Relaxed point defects in TiCo5 (P4/mmm)

Each is one defect in a periodic cell, named by the atoms that it adds and removes. Nearby atoms may have rearranged, and its site needn't be the most stable one. Unless it was free, the lattice is the bulk crystal's, which may come from another functional.

One interstitial H atom (Co50HTi10, net moment 65.1 μB), relaxed in r2SCAN with the lattice free:
61
Lattice="7.0865 -3.5432 0 3.5432 7.0865 0 0 0 10.851" pbc="T T T"
Co 3.58 -1.772 0.006
Co 7.061 -1.772 0.006
Co 1.795 -0.026 0.006
Co 5.326 0.011 0.006
Co 8.858 0.048 0.006
H 1.783 1.783 0.006
Co 3.592 1.794 0.006
Co 7.073 1.794 0.006
Co 8.859 3.529 0.006
Co 5.338 3.579 0.006
Co 3.555 5.326 0.006
Co 5.329 -1.772 1.844
Ti 0.013 -0.005 1.788
Ti 3.571 0.012 1.788
Ti 7.082 0.01 1.788
Co 1.783 1.783 1.849
Co 5.324 1.794 1.844
Co 8.858 1.78 1.844
Ti 3.554 3.57 1.788
Ti 7.098 3.554 1.807
Co 5.338 5.328 1.844
Co 3.559 -1.759 3.724
Co 7.098 -1.764 3.72
Co 1.787 0.01 3.72
Co 5.326 0.011 3.722
Co 3.555 1.786 3.72
Co 7.094 1.781 3.724
Co 8.871 3.55 3.724
Co 1.78 3.555 3.72
Co 5.325 3.559 3.724
Co 3.555 5.326 3.722
Co 5.328 -1.762 5.432
Co 0.016 0.011 5.432
Co 3.555 0.015 5.432
Co 7.098 0.006 5.432
Co 1.783 1.783 5.432
Co 5.325 1.784 5.432
Co 8.868 1.781 5.432
Co 3.55 3.554 5.432
Co 7.098 3.554 5.432
Co 5.328 5.328 5.432
Co 3.559 -1.759 7.14
Co 7.098 -1.764 7.143
Co 1.787 0.01 7.143
Co 5.326 0.011 7.141
Co 3.555 1.786 7.143
Co 7.094 1.781 7.14
Co 8.871 3.55 7.14
Co 1.78 3.555 7.143
Co 5.325 3.559 7.14
Co 3.555 5.326 7.141
Co 5.329 -1.772 9.019
Co 1.783 1.783 9.014
Co 5.324 1.794 9.019
Co 8.858 1.78 9.019
Co 5.338 5.328 9.019
Ti 0.013 -0.005 9.076
Ti 3.571 0.012 9.076
Ti 7.082 0.01 9.076
Ti 3.554 3.57 9.076
Ti 7.098 3.554 9.056
